Relaxed surfaces of VMg4O5 (C2/m)

Miller indices refer to the conventional cell with roughly a = 9.9 Å, b = 3.0 Å, c = 7.3 Å, beta = 119.5°. A slab's termination, or an adsorbate's site, needn't be the most stable one. Unless it was free, the lattice is the bulk crystal's, which may come from another functional.

A (31-2) slab with NH3 added as an adsorbate (H3Mg16NO20V4), relaxed in r2SCAN+U with the first 10 atoms held:
44
Lattice="-0.0123 6.6813 0 -6.7031 0 0 0 0 20.9854" pbc="T T F"
O -6.025 2.053 5.997
V -0.001 0.019 6.085
O -2.053 0.681 6.082
Mg -4.028 1.341 6.106
Mg -1.364 2.668 6.113
O -3.367 3.336 6.072
Mg -5.373 4.02 6.095
O -0.707 4.638 6.081
Mg -2.692 5.333 6.123
O -4.667 6.004 6.069
Mg -2.027 0.648 8.189
O -4.014 1.313 8.195
V -6.05 1.988 8.176
O -1.385 2.661 8.198
Mg -3.374 3.327 8.182
O -5.369 4.032 8.16
Mg -0.695 4.649 8.183
O -2.704 5.326 8.199
Mg -4.709 6.004 8.175
O -0.037 6.622 8.208
O -2.03 0.633 10.279
Mg -4.051 1.319 10.304
O -6.068 1.93 10.346
Mg -1.348 2.628 10.306
O -3.348 3.302 10.282
V -5.389 3.973 10.318
O -0.723 4.648 10.285
Mg -2.708 5.315 10.284
O -4.709 6.025 10.27
Mg -0.035 6.65 10.312
Mg -2.045 0.623 12.336
Mg -3.368 3.289 12.348
O -4.008 1.315 12.402
O -1.387 2.632 12.42
Mg -0.71 4.618 12.351
O -2.688 5.277 12.404
V -4.734 5.935 12.382
O -0.091 6.612 12.414
Mg -6.06 1.93 12.512
O -5.4 3.926 12.498
N -6.098 1.972 14.745
H -5.648 2.829 15.044
H -0.357 2.001 15.06
H -5.638 1.196 15.203

A (31-2) slab with NH3 added as an adsorbate (H3Mg16NO20V4), relaxed in r2SCAN+U with the first 10 atoms held:
44
Lattice="-0.0123 6.6813 0 -6.7031 0 0 0 0 20.9854" pbc="T T F"
O -6.025 2.053 5.997
V -0.001 0.019 6.085
O -2.053 0.681 6.082
Mg -4.028 1.341 6.106
Mg -1.364 2.668 6.113
O -3.367 3.336 6.072
Mg -5.373 4.02 6.095
O -0.707 4.638 6.081
Mg -2.692 5.333 6.123
O -4.667 6.004 6.069
Mg -2.026 0.645 8.189
O -4.013 1.311 8.197
V -6.049 1.986 8.17
O -1.386 2.661 8.198
Mg -3.376 3.327 8.183
O -5.369 4.032 8.156
Mg -0.696 4.65 8.183
O -2.704 5.326 8.202
Mg -4.707 6.002 8.18
O -0.037 6.621 8.209
O -2.031 0.637 10.284
Mg -4.042 1.304 10.305
O -6.068 1.926 10.326
Mg -1.361 2.634 10.295
O -3.348 3.299 10.286
V -5.387 3.975 10.313
O -0.722 4.65 10.289
Mg -2.718 5.319 10.299
O -4.71 6.017 10.286
Mg -0.028 6.635 10.312
Mg -2.039 0.631 12.346
O -4.02 1.343 12.425
Mg -6.067 1.949 12.373
O -1.368 2.63 12.418
Mg -3.371 3.304 12.356
Mg -0.7 4.624 12.36
O -2.666 5.279 12.412
O -0.089 6.652 12.426
O -5.418 3.898 12.485
V -4.729 5.956 12.489
N -4.686 6.105 14.716
H -4.335 0.365 14.89
H -5.599 6.016 15.148
H -4.054 5.456 15.169

A (31-2) slab with NH3 added as an adsorbate (H3Mg16NO20V4), relaxed in r2SCAN+U with the first 10 atoms held:
44
Lattice="-0.0123 6.6813 0 -6.7031 0 0 0 0 20.9854" pbc="T T F"
O -6.025 2.053 5.997
V -0.001 0.019 6.085
O -2.053 0.681 6.082
Mg -4.028 1.341 6.106
Mg -1.364 2.668 6.113
O -3.367 3.336 6.072
Mg -5.373 4.02 6.095
O -0.707 4.638 6.081
Mg -2.692 5.333 6.123
O -4.667 6.004 6.069
Mg -2.026 0.645 8.189
O -4.014 1.311 8.196
V -6.05 1.986 8.17
O -1.386 2.661 8.198
Mg -3.376 3.327 8.182
O -5.369 4.032 8.157
Mg -0.696 4.65 8.183
O -2.703 5.326 8.202
Mg -4.707 6.002 8.18
O -0.037 6.621 8.209
O -2.03 0.636 10.284
Mg -4.042 1.304 10.304
O -6.07 1.926 10.326
Mg -1.362 2.633 10.294
O -3.349 3.299 10.284
V -5.387 3.975 10.314
O -0.722 4.65 10.288
Mg -2.719 5.318 10.298
O -4.71 6.018 10.285
Mg -0.029 6.635 10.313
Mg -2.048 0.63 12.348
O -4.024 1.343 12.414
Mg -6.066 1.948 12.372
O -1.37 2.628 12.417
Mg -3.371 3.302 12.356
Mg -0.707 4.62 12.357
O -2.669 5.278 12.405
O -0.092 6.651 12.436
O -5.421 3.898 12.49
V -4.732 5.955 12.487
N -4.901 5.994 14.711
H -5.85 6.325 14.857
H -4.821 5.077 15.136
H -4.269 6.626 15.187
